Relaxed structures: F-43m CdS(111)A on R3m InSe(0001)

4 cells of CdS(111)A on 4 of InSe(0001), with [1-10] along [1-210]; the film is strained by −3.0% and −3.0% in the plane and +2.8% along its normal. The learned potential PET-MAD placed the film on the substrate, for up to three pairs of terminations. DFT then relaxed up to 6 Å on each side of the interface, with the rest of the substrate held and the rest of the film rigid, and the same atoms of each slab alone.

The strained slab of F-43m CdS(111)A alone (28 Cd and 28 S atoms), relaxed in r2SCAN+rVV10:
56
Lattice="8.044 0 0 -4.022 6.9663 0 0 0 35.84" pbc="T T F"
Cd 6.01 0.949 6.881
Cd 0.144 4.716 6.878
Cd 3.861 4.705 6.879
S 0.234 0.118 7.001
S 3.736 0.129 6.999
S 2 3.17 6.993
S 6.023 3.455 7.054
Cd 1.994 3.413 9.525
Cd 4.03 6.949 9.532
Cd -0.051 6.952 9.531
Cd 6.018 3.45 9.618
S -0.014 2.287 10.526
S 4 2.29 10.525
S -2.033 5.776 10.526
S 1.987 5.771 10.468
Cd -0.021 2.279 13.035
Cd 4.001 2.279 13.035
Cd -2.032 5.762 13.035
Cd 1.99 5.762 13.035
S 1.99 1.118 13.994
S 6.012 1.118 13.994
S -0.022 4.601 13.994
S 4 4.601 13.994
Cd 1.99 1.118 16.514
Cd 6.012 1.118 16.514
Cd -0.021 4.601 16.514
Cd 4.001 4.601 16.514
S 1.99 3.44 17.473
S 6.011 3.44 17.473
S -0.021 6.924 17.473
S 4 6.924 17.473
Cd 1.99 3.44 19.993
Cd 6.012 3.44 19.993
Cd -0.021 6.923 19.993
Cd 4.001 6.923 19.993
S -0.021 2.279 20.952
S 4 2.279 20.952
S -2.033 5.763 20.952
S 1.99 5.763 20.952
Cd -0.021 2.279 23.473
Cd 4.001 2.279 23.473
Cd -2.032 5.762 23.473
Cd 1.99 5.762 23.473
S 1.991 1.125 24.374
S -0.022 4.599 24.377
S 3.999 4.598 24.379
S 6.013 1.12 24.541
Cd 1.971 1.296 26.871
Cd 0.139 4.537 26.871
Cd 3.861 4.497 26.877
Cd 6.04 1.128 27.133
S -2.019 3.515 27.903
S -0.077 6.912 27.899
S 4.068 6.863 27.934
S 1.983 3.442 28.064
Cd -2.002 5.767 28.949

The interface (28 Cd, 24 In, 28 S and 24 Se atoms), relaxed in r2SCAN+rVV10:
104
Lattice="8.044 0 0 -4.022 6.9663 0 0 0 61.44" pbc="T T F"
Se 0.005 0.006 6.726
Se 4.027 0.006 6.726
Se -2.006 3.489 6.726
Se 2.016 3.489 6.726
In 0.005 2.328 7.999
In 4.027 2.328 7.999
In -2.006 5.812 7.999
In 2.016 5.812 7.999
In 0 2.322 10.794
In 4.022 2.322 10.794
In -2.011 5.805 10.794
In 2.011 5.805 10.794
Se 0 0 12.065
Se 4.022 0 12.065
Se -2.011 3.483 12.065
Se 2.011 3.483 12.065
Se 0 2.322 15.169
Se 4.022 2.322 15.169
Se -2.011 5.805 15.169
Se 2.011 5.805 15.169
In 2.011 1.161 16.439
In 6.033 1.161 16.439
In 0 4.644 16.439
In 4.022 4.644 16.439
In 2.011 1.161 19.227
In 6.033 1.161 19.227
In 0 4.644 19.227
In 4.022 4.644 19.227
Se 0 2.322 20.497
Se 4.022 2.322 20.497
Se -2.011 5.805 20.497
Se 2.011 5.805 20.497
Se 2.011 1.161 23.602
Se 6.033 1.161 23.602
Se 0 4.644 23.602
Se 4.022 4.644 23.602
In 6.031 3.484 24.822
In 0 0.002 24.883
In 4.019 0.002 24.882
In 2.009 3.482 24.883
In 6.036 3.474 27.549
In 2.011 3.482 27.688
In -0.004 6.965 27.687
In 4.019 6.962 27.688
Se 6.032 1.217 28.899
Se -0.056 4.609 28.893
Se 4.083 4.605 28.893
Se 2.01 1.158 28.979
S 2 5.785 31.167
Cd 6.029 0.964 32.595
Cd 0.142 4.709 32.592
Cd 3.859 4.708 32.587
S 6.021 3.461 33.275
Cd 2.011 1.133 33.55
S 1.999 3.51 33.883
S 0.045 6.914 33.893
S 3.972 6.917 33.883
Cd 6.021 3.446 36.077
Cd 1.998 3.453 36.373
Cd -0.008 6.926 36.379
Cd 4.003 6.926 36.372
S -0.014 2.287 37.244
S 4.008 2.287 37.244
S -2.025 5.77 37.244
S 1.997 5.77 37.244
Cd -0.014 2.286 39.764
Cd 4.008 2.286 39.764
Cd -2.025 5.77 39.764
Cd 1.997 5.77 39.764
S 1.997 1.125 40.723
S 6.019 1.125 40.723
S -0.014 4.609 40.723
S 4.008 4.609 40.723
Cd 1.997 1.125 43.243
Cd 6.019 1.125 43.243
Cd -0.014 4.609 43.243
Cd 4.008 4.609 43.243
S 1.997 3.448 44.202
S 6.019 3.448 44.202
S -0.014 6.931 44.202
S 4.008 6.931 44.202
Cd 1.997 3.447 46.722
Cd 6.019 3.447 46.722
Cd -0.014 6.931 46.722
Cd 4.008 6.931 46.722
S -0.014 2.287 47.681
S 4.008 2.287 47.681
S -2.025 5.77 47.681
S 1.997 5.77 47.681
Cd -0.004 2.28 50.201
Cd 3.994 2.28 50.202
Cd -2.029 5.782 50.201
Cd 1.996 5.772 50.202
S 1.995 1.125 51.117
S 6.018 1.142 51.166
S -0.029 4.602 51.159
S 4.018 4.601 51.164
Cd 0.323 4.803 53.645
Cd 6.009 0.735 53.652
Cd 1.993 1.125 53.662
Cd 3.661 4.808 53.652
S 1.991 3.39 54.723
S -3.996 6.963 54.721
S -0.069 6.953 54.721

The strained slab of F-43m CdS(111)A alone (28 Cd and 28 S atoms), relaxed in r2SCAN+rVV10:
56
Lattice="8.044 0 0 -4.022 6.9663 0 0 0 38.4" pbc="T T F"
S 4.014 2.295 7.371
Cd 2.188 1.247 8.887
Cd 5.837 1.244 8.88
Cd 4.019 4.404 8.882
S 4.013 6.939 9.567
Cd -0.009 4.627 9.961
S 4.013 0.042 10.201
S 2.054 3.437 10.195
S 5.978 3.428 10.194
Cd 4.001 6.924 12.338
Cd 2.001 3.434 12.682
Cd 6.003 3.434 12.681
Cd -0.02 6.934 12.687
S -0.02 2.28 13.549
S 4.002 2.28 13.549
S -2.031 5.763 13.549
S 1.991 5.763 13.549
Cd -0.019 2.28 16.07
Cd 4.003 2.28 16.07
Cd -2.03 5.763 16.07
Cd 1.992 5.763 16.07
S 1.991 1.119 17.028
S 6.013 1.119 17.028
S -0.02 4.602 17.028
S 4.002 4.602 17.028
Cd 1.992 1.119 19.549
Cd 6.014 1.119 19.549
Cd -0.019 4.602 19.549
Cd 4.003 4.602 19.549
S 1.991 3.441 20.507
S 6.013 3.441 20.507
S -0.02 6.924 20.507
S 4.002 6.924 20.507
Cd 1.992 3.441 23.028
Cd 6.014 3.441 23.028
Cd -0.019 6.924 23.028
Cd 4.003 6.924 23.028
S -0.02 2.28 23.986
S 4.002 2.28 23.986
S -2.031 5.763 23.986
S 1.991 5.763 23.986
Cd -0.009 2.273 26.507
Cd 3.989 2.274 26.508
Cd -2.034 5.776 26.507
Cd 1.991 5.766 26.508
S 1.99 1.118 27.423
S 6.013 1.136 27.471
S -0.034 4.596 27.465
S 4.012 4.595 27.47
Cd 6.003 0.728 29.958
Cd 1.987 1.119 29.967
Cd 0.318 4.797 29.951
Cd 3.656 4.801 29.958
S 1.986 3.384 31.029
S -0.075 6.946 31.027
S -4.001 6.957 31.027
